Relaxed structures from a DFT study of P on C's site at the double Shockley stacking fault (6,2) on (0001) in SiC (P63mc); 4H polytype

They can include metastable forms, forms that only their symmetry keeps from distorting, and reference structures, such as a clean host or a free molecule. Many lattices were held, and may come from another functional. Learned potentials proposed many of the starting structures, and made any amorphous part.

A periodic cell with the fault and a point defect at one site (143 C, 1 P and 144 Si atoms, charge +1), relaxed in r2SCAN:
288
Lattice="9.2277 -5.3276 0 0 10.6552 0 -1.538 0.8879 30.1994" pbc="T T T"
Si 4.613 -2.664 -0.001
Si 7.689 -2.664 0
Si -0.001 0 0
Si 3.075 0 0
Si 6.151 0 -0.001
Si 1.537 2.664 0
Si 4.613 2.664 0
Si 7.689 2.664 -0.001
Si -0.001 5.328 0
Si 3.075 5.328 0
Si 6.151 5.328 -0.001
Si 1.537 7.991 -0.001
C 4.613 -2.664 1.886
C 7.689 -2.664 1.888
C 3.075 -0.001 1.888
C 6.151 0 1.887
C 1.537 2.664 1.888
C 4.614 2.664 1.888
C 7.689 2.663 1.886
C -0.001 5.327 1.888
C 3.076 5.327 1.888
C 6.152 5.328 1.886
C 1.537 7.99 1.886
C 0 10.654 1.888
Si 7.689 -4.44 2.512
Si 6.15 -1.775 2.512
Si 1.537 0.888 2.512
Si 4.613 0.888 2.512
Si 7.688 0.888 2.512
Si -0.001 3.551 2.512
Si 3.075 3.551 2.512
Si 6.153 3.552 2.512
Si 1.537 6.215 2.512
Si 4.615 6.216 2.512
Si 0 8.877 2.512
Si 3.075 8.877 2.512
C 7.689 -4.44 4.408
C 6.148 -1.774 4.407
C 1.537 0.887 4.409
C 4.613 0.888 4.408
C 7.686 0.889 4.407
C -0.002 3.552 4.409
C 3.076 3.552 4.409
C 6.153 3.553 4.407
C 1.537 6.215 4.408
C 4.616 6.217 4.407
C -0.001 8.876 4.407
C 3.075 8.876 4.407
Si 4.613 -2.664 5.026
Si 7.684 -2.662 5.02
Si 3.075 -0.005 5.02
Si 6.15 0.001 5.026
Si 1.537 2.664 5.022
Si 4.617 2.665 5.02
Si 7.689 2.664 5.026
Si -0.005 5.33 5.02
Si 3.078 5.33 5.02
Si 6.152 5.328 5.026
Si 1.537 7.99 5.026
Si -0.002 10.651 5.02
C 4.612 -2.664 6.92
C 7.679 -2.661 6.909
C 3.076 -0.009 6.909
C 6.15 0 6.92
C 1.536 2.664 6.923
C 4.621 2.667 6.909
C 7.688 2.664 6.92
C -0.009 5.334 6.909
C 3.081 5.334 6.909
C 6.15 5.328 6.92
C 1.536 7.991 6.92
C -0.003 10.646 6.909
Si 4.615 -0.89 7.545
Si 7.687 -0.887 7.542
Si -0.024 1.763 7.51
Si 3.097 1.763 7.51
Si 6.154 1.775 7.545
Si 4.613 4.44 7.542
Si 7.686 4.437 7.545
Si 1.536 4.465 7.51
Si -0.002 7.107 7.545
Si 3.075 7.107 7.545
Si 6.147 7.103 7.545
Si 1.536 9.766 7.542
C 4.614 -0.89 9.446
C 7.687 -0.887 9.445
C -0.029 1.759 9.405
C 3.103 1.759 9.404
C 6.153 1.775 9.446
C 4.615 4.44 9.445
C 7.687 4.438 9.446
C 1.537 4.473 9.405
C -0.002 7.105 9.446
C 3.076 7.105 9.446
C 6.149 7.103 9.446
C 1.537 9.765 9.445
Si 1.537 2.664 9.796
Si 4.613 -2.664 10.069
Si 7.678 -2.659 10.064
Si 3.075 -0.012 10.064
Si 6.148 0.001 10.071
Si 4.624 2.669 10.064
Si 7.689 2.664 10.069
Si -0.011 5.334 10.064
Si 3.085 5.334 10.064
Si 6.154 5.329 10.071
Si 1.537 7.987 10.071
Si -0.001 10.643 10.064
P 1.538 2.663 11.948
C 4.613 -2.664 11.961
C 7.64 -2.663 11.965
C 3.099 -0.044 11.965
C 6.146 0.003 11.965
C 4.663 2.664 11.965
C 7.689 2.663 11.961
C 6.157 5.33 11.965
C -0.026 5.369 11.965
C 3.101 5.369 11.965
C 1.537 7.984 11.965
C -0.024 10.612 11.965
Si 6.117 -1.768 12.601
Si 4.618 0.885 12.606
Si 7.665 0.913 12.601
Si 6.186 3.56 12.601
Si 1.538 6.219 12.606
Si 4.638 6.24 12.6
Si 7.686 6.213 12.606
Si -0.01 8.844 12.601
Si 3.086 8.844 12.601
Si 1.538 0.653 12.682
Si -0.203 3.668 12.682
Si 3.279 3.668 12.682
C 7.691 -4.44 14.487
C 6.146 -1.772 14.489
C 1.538 0.858 14.528
C 4.613 0.888 14.487
C 7.683 0.89 14.489
C -0.025 3.565 14.529
C 3.102 3.566 14.529
C 6.158 3.555 14.489
C 1.538 6.214 14.487
C 4.621 6.218 14.489
C 0.001 8.871 14.489
C 3.075 8.871 14.489
Si 6.154 -3.548 15.125
Si 4.609 -0.89 15.125
Si -0.008 1.77 15.13
Si 3.085 1.77 15.13
Si 6.15 1.78 15.125
Si 1.538 4.449 15.13
Si 7.695 4.438 15.125
Si -0.003 7.098 15.125
Si 3.079 7.098 15.125
Si 7.666 -0.875 15.153
Si 4.639 4.453 15.153
Si 1.538 9.738 15.153
C 6.155 -3.551 17.005
C 4.612 -0.888 17.005
C 7.682 -0.884 17.021
C 0.001 1.775 17.007
C 3.077 1.775 17.007
C 6.151 1.777 17.005
C 1.539 4.439 17.007
C 4.624 4.444 17.021
C 7.694 4.44 17.005
C 0.001 7.1 17.005
C 3.078 7.099 17.005
C 1.539 9.756 17.021
Si 4.615 -2.665 17.637
Si 7.69 -2.664 17.642
Si 3.077 -0.003 17.642
Si 6.146 0.003 17.645
Si 1.539 2.663 17.638
Si 4.616 2.664 17.642
Si 7.691 2.663 17.637
Si -0.001 5.327 17.642
Si 3.079 5.327 17.642
Si 6.16 5.33 17.645
Si 1.539 7.982 17.645
Si 0.002 10.653 17.642
C 4.615 -2.665 19.517
C 7.691 -2.664 19.52
C 0.001 -0.001 19.521
C 3.077 -0.001 19.521
C 6.15 0.001 19.522
C 1.539 2.663 19.518
C 4.615 2.663 19.521
C 7.691 2.663 19.517
C 0.001 5.327 19.521
C 3.077 5.327 19.521
C 6.156 5.329 19.522
C 1.539 7.987 19.522
Si 6.152 -1.776 20.149
Si 1.539 0.888 20.149
Si 7.69 0.888 20.149
Si 0.001 3.551 20.149
Si 3.076 3.551 20.149
Si 6.153 3.552 20.149
Si 4.616 6.215 20.149
Si 0.001 8.878 20.149
Si 3.077 8.878 20.149
Si 7.692 -4.44 20.152
Si 4.613 0.888 20.152
Si 1.539 6.213 20.152
C 7.69 -4.439 22.031
C 3.076 -1.776 22.029
C 6.151 -1.776 22.029
C 1.538 0.888 22.029
C 4.613 0.888 22.031
C 7.689 0.888 22.029
C 0 3.552 22.029
C 3.076 3.552 22.029
C 6.152 3.552 22.029
C 1.538 6.215 22.031
C 4.614 6.216 22.029
C 0 8.879 22.029
Si 6.152 -3.551 22.662
Si 1.538 -0.888 22.662
Si 4.613 -0.888 22.662
Si 7.689 -0.888 22.662
Si 0 1.776 22.663
Si 3.075 1.776 22.663
Si 6.151 1.776 22.662
Si 1.538 4.439 22.663
Si 4.614 4.44 22.662
Si 7.69 4.44 22.662
Si 0 7.103 22.662
Si 3.076 7.103 22.662
C 6.151 -3.551 24.55
C 1.537 -0.888 24.55
C 4.613 -0.888 24.55
C 7.689 -0.888 24.55
C -0.001 1.776 24.551
C 3.075 1.776 24.551
C 6.151 1.776 24.55
C 1.537 4.44 24.551
C 4.613 4.44 24.55
C 7.689 4.44 24.55
C -0.001 7.104 24.55
C 3.075 7.104 24.55
Si 7.689 -4.439 25.174
Si 3.075 -1.776 25.174
Si 6.151 -1.776 25.174
Si 1.537 0.888 25.174
Si 4.613 0.888 25.175
Si 7.689 0.888 25.174
Si -0.001 3.552 25.175
Si 3.075 3.552 25.174
Si 6.151 3.552 25.174
Si 1.537 6.216 25.174
Si 4.613 6.216 25.174
Si -0.001 8.879 25.174
C 7.689 -4.44 27.058
C 3.075 -1.776 27.058
C 6.151 -1.776 27.058
C 1.537 0.888 27.058
C 4.613 0.888 27.058
C 7.689 0.888 27.058
C -0.001 3.552 27.059
C 3.075 3.552 27.058
C 6.151 3.552 27.058
C 1.537 6.216 27.058
C 4.613 6.216 27.058
C -0.001 8.879 27.058
Si 4.613 -2.664 27.687
Si 7.689 -2.664 27.688
Si -0.001 0 27.687
Si 3.075 0 27.687
Si 6.151 0 27.687
Si 1.537 2.664 27.688
Si 4.613 2.664 27.687
Si 7.689 2.664 27.687
Si -0.001 5.328 27.688
Si 3.075 5.328 27.687
Si 6.151 5.328 27.687
Si 1.537 7.991 27.687
C 4.613 -2.664 29.579
C 7.689 -2.664 29.58
C -0.001 0 29.579
C 3.075 0 29.579
C 6.151 0 29.579
C 1.537 2.664 29.58
C 4.613 2.664 29.579
C 7.689 2.664 29.579
C -0.001 5.328 29.58
C 3.075 5.328 29.579
C 6.151 5.328 29.579
C 1.537 7.991 29.579

A periodic cell with the fault and a point defect at one site (143 C, 1 P and 144 Si atoms, charge +1), relaxed in r2SCAN:
288
Lattice="9.2277 -5.3276 0 0 10.6552 0 -1.538 0.8879 30.1994" pbc="T T T"
Si 7.656 -2.654 0.014
Si 0 0 0.016
Si 6.154 0 0.016
Si 9.202 0.026 0.014
Si 7.726 2.674 0.014
Si 3.077 5.329 0.017
Si 6.179 5.353 0.014
Si 1.53 7.956 0.014
Si 4.624 7.956 0.014
Si 3.077 -0.238 0.1
Si 1.333 2.783 0.1
Si 4.822 2.783 0.1
C 7.685 -2.659 1.901
C 0.003 0.001 1.899
C 3.078 -0.03 1.942
C 6.152 0.001 1.899
C 1.514 2.679 1.942
C 4.641 2.678 1.943
C 7.698 2.668 1.901
C -0.006 5.331 1.901
C 3.078 5.326 1.899
C 6.161 5.33 1.901
C 1.541 7.984 1.901
C 4.615 7.983 1.901
Si 7.693 -4.434 2.543
Si 6.148 -1.777 2.543
Si 1.531 0.883 2.548
Si 4.625 0.882 2.548
Si 7.69 0.893 2.543
Si 3.078 3.562 2.548
Si 1.536 6.211 2.542
Si 4.62 6.211 2.543
Si 0.007 8.878 2.543
Si -0.024 3.566 2.571
Si 6.179 3.566 2.571
Si 3.078 8.85 2.571
C 7.694 -4.437 4.429
C 6.15 -1.776 4.429
C 1.54 0.888 4.429
C 4.615 0.888 4.429
C 7.69 0.89 4.429
C -0.007 3.557 4.444
C 3.078 3.551 4.429
C 6.162 3.556 4.444
C 1.538 6.212 4.429
C 4.617 6.212 4.429
C 0.005 8.879 4.429
C 3.078 8.869 4.444
Si 7.687 -2.663 5.066
Si 0.002 0 5.061
Si 3.078 -0.002 5.062
Si 6.153 0 5.061
Si 1.538 2.665 5.062
Si 4.617 2.665 5.062
Si 7.696 2.664 5.066
Si -0.001 5.332 5.066
Si 3.078 5.327 5.061
Si 6.157 5.331 5.066
Si 1.538 7.987 5.066
Si 4.617 7.987 5.066
C 4.616 -2.665 6.942
C 7.689 -2.664 6.942
C 0.001 0 6.939
C 3.077 0 6.939
C 6.153 0 6.939
C 1.538 2.664 6.939
C 4.615 2.664 6.939
C 7.693 2.664 6.942
C 0 5.33 6.942
C 3.077 5.328 6.939
C 6.154 5.33 6.942
C 1.538 7.99 6.942
Si 6.153 -3.551 7.579
Si 1.539 -0.888 7.575
Si 4.615 -0.888 7.575
Si 7.69 -0.887 7.576
Si 0 1.776 7.575
Si 3.077 1.776 7.574
Si 6.153 1.776 7.575
Si 1.539 4.44 7.575
Si 4.615 4.44 7.575
Si 7.691 4.44 7.576
Si 0.001 7.104 7.579
Si 3.077 7.103 7.576
C 6.152 -3.551 9.463
C 1.538 -0.888 9.46
C 4.614 -0.888 9.461
C 7.69 -0.888 9.461
C 0 1.776 9.46
C 3.076 1.776 9.459
C 6.152 1.776 9.46
C 1.538 4.44 9.46
C 4.614 4.44 9.46
C 7.69 4.44 9.461
C 0 7.104 9.463
C 3.076 7.103 9.461
Si 4.614 -2.664 10.088
Si 7.69 -2.663 10.088
Si 0.001 0 10.088
Si 3.076 0 10.087
Si 6.152 0 10.088
Si 1.538 2.664 10.087
Si 4.614 2.664 10.087
Si 7.69 2.664 10.088
Si 0 5.328 10.088
Si 3.076 5.327 10.088
Si 6.152 5.328 10.088
Si 1.538 7.991 10.089
C 4.614 -2.664 11.97
C 7.69 -2.663 11.97
C 0.001 0 11.969
C 3.076 0 11.969
C 6.152 0 11.969
C 1.538 2.664 11.969
C 4.614 2.664 11.969
C 7.69 2.664 11.97
C 0 5.328 11.97
C 3.076 5.328 11.969
C 6.152 5.328 11.97
C 1.538 7.991 11.97
Si 7.691 -4.439 12.596
Si 3.076 -1.776 12.596
Si 6.152 -1.775 12.596
Si 1.538 0.888 12.596
Si 4.614 0.888 12.596
Si 7.69 0.888 12.596
Si 0.001 3.552 12.596
Si 3.076 3.552 12.596
Si 6.152 3.552 12.596
Si 1.538 6.215 12.596
Si 4.614 6.216 12.596
Si 0.001 8.88 12.596
C 7.69 -4.439 14.48
C 3.076 -1.776 14.48
C 6.152 -1.776 14.481
C 1.538 0.888 14.48
C 4.614 0.888 14.48
C 7.69 0.888 14.481
C 0 3.552 14.48
C 3.076 3.552 14.48
C 6.152 3.552 14.48
C 1.538 6.216 14.481
C 4.614 6.216 14.481
C 0 8.88 14.48
Si 6.152 -3.551 15.104
Si 1.538 -0.888 15.104
Si 4.614 -0.887 15.104
Si 7.69 -0.888 15.104
Si 0 1.776 15.104
Si 3.076 1.776 15.104
Si 6.152 1.776 15.104
Si 1.538 4.44 15.104
Si 4.614 4.44 15.104
Si 7.69 4.44 15.104
Si 0 7.104 15.104
Si 3.076 7.104 15.104
C 6.152 -3.551 16.991
C 1.538 -0.888 16.991
C 4.614 -0.888 16.99
C 7.69 -0.888 16.991
C 0 1.776 16.991
C 3.076 1.776 16.991
C 6.152 1.776 16.99
C 1.538 4.44 16.991
C 4.614 4.44 16.991
C 7.69 4.44 16.991
C 0 7.104 16.991
C 3.076 7.104 16.991
Si 4.614 -2.663 17.612
Si 7.69 -2.663 17.612
Si 0 0 17.612
Si 3.076 0 17.612
Si 6.152 0 17.612
Si 1.538 2.664 17.613
Si 4.614 2.664 17.612
Si 7.69 2.664 17.612
Si 0 5.328 17.612
Si 3.076 5.328 17.612
Si 6.152 5.328 17.612
Si 1.538 7.992 17.612
C 4.613 -2.663 19.499
C 7.688 -2.663 19.501
C -0.001 0.001 19.501
C 3.075 0.001 19.501
C 6.151 0.001 19.501
C 1.537 2.665 19.501
C 4.614 2.665 19.501
C 7.689 2.665 19.499
C -0.001 5.329 19.501
C 3.075 5.329 19.501
C 6.151 5.329 19.501
C 1.537 7.993 19.501
Si 7.688 -4.439 20.12
Si 3.076 -1.776 20.12
Si 6.149 -1.775 20.12
Si 1.537 0.888 20.119
Si 4.614 0.889 20.12
Si 7.688 0.89 20.12
Si -0.002 3.553 20.12
Si 3.075 3.553 20.119
Si 6.152 3.553 20.12
Si 1.537 6.218 20.12
Si 4.613 6.218 20.12
Si -0.002 8.88 20.12
C 7.687 -4.439 22.01
C 3.076 -1.777 22.01
C 6.148 -1.775 22.01
C 1.536 0.887 22.01
C 4.614 0.889 22.01
C 7.687 0.892 22.01
C -0.003 3.554 22.01
C 3.077 3.554 22.01
C 6.153 3.553 22.01
C 1.537 6.219 22.01
C 4.614 6.219 22.01
C -0.003 8.879 22.01
Si 6.151 -3.549 22.637
Si 4.611 -0.887 22.637
Si 7.682 -0.883 22.627
Si -0.003 1.776 22.628
Si 3.077 1.776 22.628
Si 6.15 1.778 22.637
Si 1.537 4.444 22.628
Si 4.619 4.445 22.627
Si 7.69 4.441 22.637
Si -0.002 7.104 22.637
Si 3.075 7.104 22.637
Si 1.537 9.761 22.627
C 6.154 -3.548 24.537
C 4.61 -0.886 24.536
C 7.676 -0.879 24.52
C -0.002 1.776 24.525
C 3.077 1.776 24.525
C 6.149 1.779 24.537
C 1.537 4.442 24.525
C 4.627 4.448 24.52
C 7.693 4.441 24.537
C -0.002 7.101 24.537
C 3.076 7.101 24.537
C 1.538 9.753 24.52
Si 1.538 0.867 25.113
Si -0.019 3.563 25.113
Si 3.094 3.563 25.112
Si 7.691 -4.438 25.154
Si 6.147 -1.772 25.152
Si 4.612 0.89 25.154
Si 7.685 0.891 25.152
Si 6.155 3.555 25.152
Si 1.537 6.215 25.154
Si 4.618 6.218 25.152
Si 0 8.876 25.152
Si 3.075 8.875 25.152
C 6.149 -1.771 27.047
C 1.538 0.859 27
C 7.685 0.889 27.047
C -0.026 3.567 27
C 3.102 3.567 27
C 6.156 3.556 27.047
C 4.619 6.217 27.047
C 0.002 8.875 27.047
C 3.074 8.875 27.047
C 7.694 -4.437 27.055
C 4.61 0.891 27.055
C 1.538 6.212 27.055
Si 1.538 2.664 27.42
Si 4.614 -2.663 27.676
Si 7.681 -2.659 27.672
Si 3.077 -0.009 27.671
Si 6.149 0.002 27.681
Si 4.623 2.668 27.672
Si 7.69 2.664 27.676
Si -0.008 5.334 27.672
Si 3.084 5.334 27.672
Si 6.155 5.33 27.681
Si 1.538 7.989 27.681
Si 0 10.646 27.672
C 4.615 -2.663 29.575
C 7.642 -2.659 29.579
C 3.097 -0.044 29.579
C 6.145 0.005 29.58
P 1.539 2.664 29.577
C 4.663 2.669 29.579
C 7.691 2.664 29.575
C 6.16 5.332 29.58
C -0.028 5.367 29.579
C 3.105 5.367 29.579
C 1.539 7.983 29.58
C -0.019 10.611 29.579

A periodic cell with the fault and a point defect at one site (143 C, 1 P and 144 Si atoms, charge +1), relaxed in r2SCAN:
288
Lattice="9.2277 -5.3276 0 0 10.6552 0 -1.538 0.8879 30.1994" pbc="T T T"
Si 6.15 0.002 0
Si 6.156 5.329 0
Si 1.539 7.987 0
C 4.615 -2.664 1.886
C 7.642 -2.663 1.892
C 3.101 -0.043 1.892
C 6.147 0.003 1.895
P 1.539 2.664 1.865
C 4.664 2.664 1.892
C 7.691 2.663 1.886
C 6.16 5.331 1.895
C -0.024 5.369 1.892
C 3.103 5.369 1.892
C 1.54 7.984 1.895
C -0.022 10.612 1.892
Si 6.118 -1.77 2.532
Si 4.618 0.886 2.542
Si 7.668 0.915 2.532
Si 6.188 3.558 2.532
Si 1.54 6.218 2.542
Si 4.638 6.242 2.531
Si 7.689 6.214 2.542
Si -0.011 8.845 2.532
Si 3.089 8.846 2.532
Si 9.027 -1.659 2.612
Si 1.54 0.655 2.611
Si 3.279 3.668 2.611
C 7.695 -4.438 4.431
C 6.147 -1.775 4.425
C 4.612 0.89 4.431
C 7.687 0.892 4.425
C 6.159 3.553 4.425
C 1.539 6.211 4.431
C 4.62 6.219 4.425
C 0 8.873 4.425
C 3.079 8.873 4.425
C 1.539 0.858 4.461
C -0.025 3.567 4.462
C 3.103 3.566 4.461
Si 1.539 2.664 5.049
Si 4.615 -2.664 5.063
Si 7.673 -2.667 5.079
Si 3.089 -0.014 5.079
Si 6.152 0 5.06
Si 4.633 2.66 5.079
Si 7.691 2.663 5.063
Si -0.005 5.345 5.079
Si 3.083 5.344 5.079
Si 6.154 5.328 5.06
Si 1.539 7.99 5.06
Si -0.011 10.641 5.079
C 4.614 -2.664 6.942
C 7.684 -2.665 6.949
C 3.08 -0.004 6.949
C 6.153 0 6.94
C 1.538 2.664 6.929
C 4.62 2.663 6.949
C 7.69 2.664 6.942
C -0.001 5.334 6.949
C 3.078 5.334 6.949
C 6.151 5.328 6.94
C 1.538 7.992 6.94
C -0.004 10.652 6.949
Si 4.618 -0.889 7.583
Si 7.688 -0.887 7.582
Si -0.001 1.775 7.577
Si 3.077 1.776 7.577
Si 6.155 1.774 7.583
Si 1.538 4.442 7.577
Si 4.616 4.441 7.581
Si 7.686 4.438 7.583
Si 0.001 7.108 7.583
Si 3.076 7.108 7.583
Si 6.148 7.101 7.583
Si 1.538 9.766 7.582
C 1.538 -0.888 9.465
C 4.615 -0.888 9.466
C 7.689 -0.887 9.465
C 0 1.777 9.462
C 3.075 1.777 9.462
C 6.153 1.775 9.466
C 1.538 4.44 9.462
C 4.614 4.441 9.465
C 7.688 4.44 9.466
C 0 7.106 9.467
C 3.075 7.106 9.467
C 6.15 7.103 9.466
Si 4.613 -2.663 10.095
Si 7.689 -2.663 10.093
Si 0 0.001 10.093
Si 3.076 0.001 10.093
Si 6.152 0 10.095
Si 1.538 2.664 10.092
Si 4.614 2.664 10.093
Si 7.689 2.665 10.095
Si 0 5.328 10.093
Si 3.076 5.328 10.093
Si 6.151 5.328 10.095
Si 1.538 7.993 10.096
C 4.614 -2.663 11.974
C 7.69 -2.663 11.973
C 0 0.001 11.973
C 3.076 0.001 11.973
C 6.152 0 11.975
C 1.538 2.664 11.972
C 4.614 2.664 11.973
C 7.69 2.664 11.975
C 0 5.328 11.973
C 3.076 5.328 11.973
C 6.152 5.328 11.974
C 1.538 7.992 11.975
Si 7.69 -4.439 12.602
Si 3.076 -1.775 12.602
Si 6.152 -1.775 12.602
Si 1.538 0.889 12.601
Si 4.614 0.888 12.602
Si 7.69 0.888 12.602
Si 0 3.552 12.601
Si 3.076 3.552 12.601
Si 6.152 3.552 12.602
Si 1.538 6.216 12.602
Si 4.614 6.216 12.602
Si 0 8.88 12.602
C 7.69 -4.439 14.484
C 3.076 -1.775 14.485
C 6.152 -1.775 14.485
C 1.538 0.888 14.483
C 4.614 0.888 14.484
C 7.69 0.888 14.485
C 0 3.552 14.483
C 3.076 3.552 14.484
C 6.152 3.552 14.485
C 1.538 6.216 14.484
C 4.614 6.216 14.485
C 0 8.88 14.484
Si 6.152 -3.551 15.11
Si 1.538 -0.887 15.11
Si 4.614 -0.887 15.11
Si 7.69 -0.888 15.11
Si 0 1.776 15.11
Si 3.076 1.776 15.11
Si 6.152 1.776 15.11
Si 1.538 4.44 15.11
Si 4.614 4.44 15.11
Si 7.69 4.44 15.11
Si 0 7.104 15.11
Si 3.076 7.104 15.11
C 6.152 -3.551 16.995
C 1.538 -0.888 16.994
C 4.614 -0.887 16.995
C 7.69 -0.887 16.995
C 0 1.777 16.994
C 3.076 1.776 16.994
C 6.152 1.776 16.995
C 1.538 4.44 16.995
C 4.614 4.44 16.995
C 7.69 4.44 16.995
C 0 7.104 16.995
C 3.076 7.104 16.995
Si 4.614 -2.663 17.618
Si 7.69 -2.663 17.618
Si 0 0.001 17.618
Si 3.076 0.001 17.618
Si 6.152 0.001 17.618
Si 1.538 2.664 17.618
Si 4.614 2.665 17.618
Si 7.69 2.664 17.618
Si 0 5.328 17.618
Si 3.076 5.328 17.618
Si 6.152 5.328 17.618
Si 1.538 7.992 17.618
C 4.613 -2.663 19.505
C 7.689 -2.663 19.505
C -0.001 0.001 19.505
C 3.075 0.001 19.505
C 6.151 0.001 19.505
C 1.538 2.665 19.505
C 4.613 2.665 19.505
C 7.689 2.665 19.505
C -0.001 5.329 19.505
C 3.075 5.329 19.505
C 6.152 5.329 19.505
C 1.537 7.992 19.505
Si 7.689 -4.439 20.127
Si 3.075 -1.775 20.126
Si 6.151 -1.775 20.127
Si 1.537 0.889 20.126
Si 4.613 0.889 20.126
Si 7.689 0.889 20.127
Si -0.001 3.553 20.126
Si 3.075 3.553 20.126
Si 6.151 3.553 20.126
Si 1.537 6.216 20.127
Si 4.613 6.217 20.126
Si -0.001 8.88 20.126
C 7.689 -4.439 22.015
C 3.075 -1.775 22.013
C 6.15 -1.774 22.015
C 1.537 0.888 22.015
C 4.612 0.889 22.013
C 7.688 0.889 22.015
C -0.001 3.553 22.014
C 3.075 3.553 22.015
C 6.151 3.553 22.013
C 1.537 6.217 22.015
C 4.613 6.217 22.013
C -0.001 8.88 22.013
Si 6.151 -3.551 22.639
Si 4.611 -0.886 22.638
Si 7.688 -0.887 22.639
Si -0.001 1.777 22.639
Si 3.075 1.777 22.639
Si 6.149 1.778 22.638
Si 1.537 4.441 22.639
Si 4.614 4.442 22.638
Si 7.689 4.439 22.638
Si -0.001 7.105 22.639
Si 3.076 7.105 22.638
Si 1.537 9.767 22.638
C 6.152 -3.551 24.535
C 4.61 -0.885 24.533
C 7.688 -0.887 24.535
C 0 1.776 24.535
C 3.075 1.777 24.535
C 6.148 1.778 24.533
C 1.538 4.441 24.535
C 4.616 4.442 24.533
C 7.69 4.437 24.534
C -0.001 7.104 24.535
C 3.078 7.105 24.533
C 1.537 9.765 24.533
Si 6.147 -1.773 25.146
Si 1.538 0.884 25.146
Si 7.685 0.892 25.146
Si 0 3.552 25.149
Si 3.08 3.554 25.146
Si 1.542 6.219 25.146
Si 7.689 6.211 25.146
Si 3.076 -1.775 25.153
Si 4.612 0.889 25.153
Si 6.152 3.552 25.153
Si 4.615 6.217 25.153
Si 0 8.879 25.154
C 3.076 -1.776 27.047
C 6.143 -1.772 27.036
C 1.54 0.879 27.036
C 4.614 0.888 27.047
C 7.683 0.894 27.036
C 0.001 3.552 27.05
C 3.086 3.555 27.036
C 6.152 3.552 27.047
C 1.546 6.222 27.036
C 4.615 6.216 27.047
C 7.689 6.206 27.036
C 0 8.879 27.047
Si 7.668 -2.677 27.636
Si 1.561 2.651 27.636
Si 0.001 5.354 27.636
Si 3.079 -0.002 27.672
Si 6.151 0.001 27.669
Si 4.618 2.663 27.673
Si 7.69 2.667 27.673
Si 3.078 5.328 27.669
Si 6.15 5.325 27.672
Si 1.539 7.995 27.673
Si 4.611 7.991 27.673
Si 0.001 10.654 27.669
C 7.661 -2.681 29.529
C 1.568 2.646 29.53
C 0.001 5.361 29.53
C 3.079 -0.002 29.573
C 6.151 0.001 29.573
C 4.617 2.663 29.573
C 7.69 2.665 29.574
C 3.079 5.329 29.573
C 6.151 5.326 29.573
C 1.54 7.993 29.573
C 4.613 7.991 29.573
C 0.001 10.653 29.573
Si 0.001 3.551 29.915
Si 3.077 -1.776 30.195
Si 6.142 -1.771 30.191
Si 1.54 0.876 30.191
Si 7.681 0.894 30.191
Si 3.087 3.557 30.191
Si 6.153 3.552 30.195
Si 1.549 6.222 30.191
Si -1.538 11.531 30.191
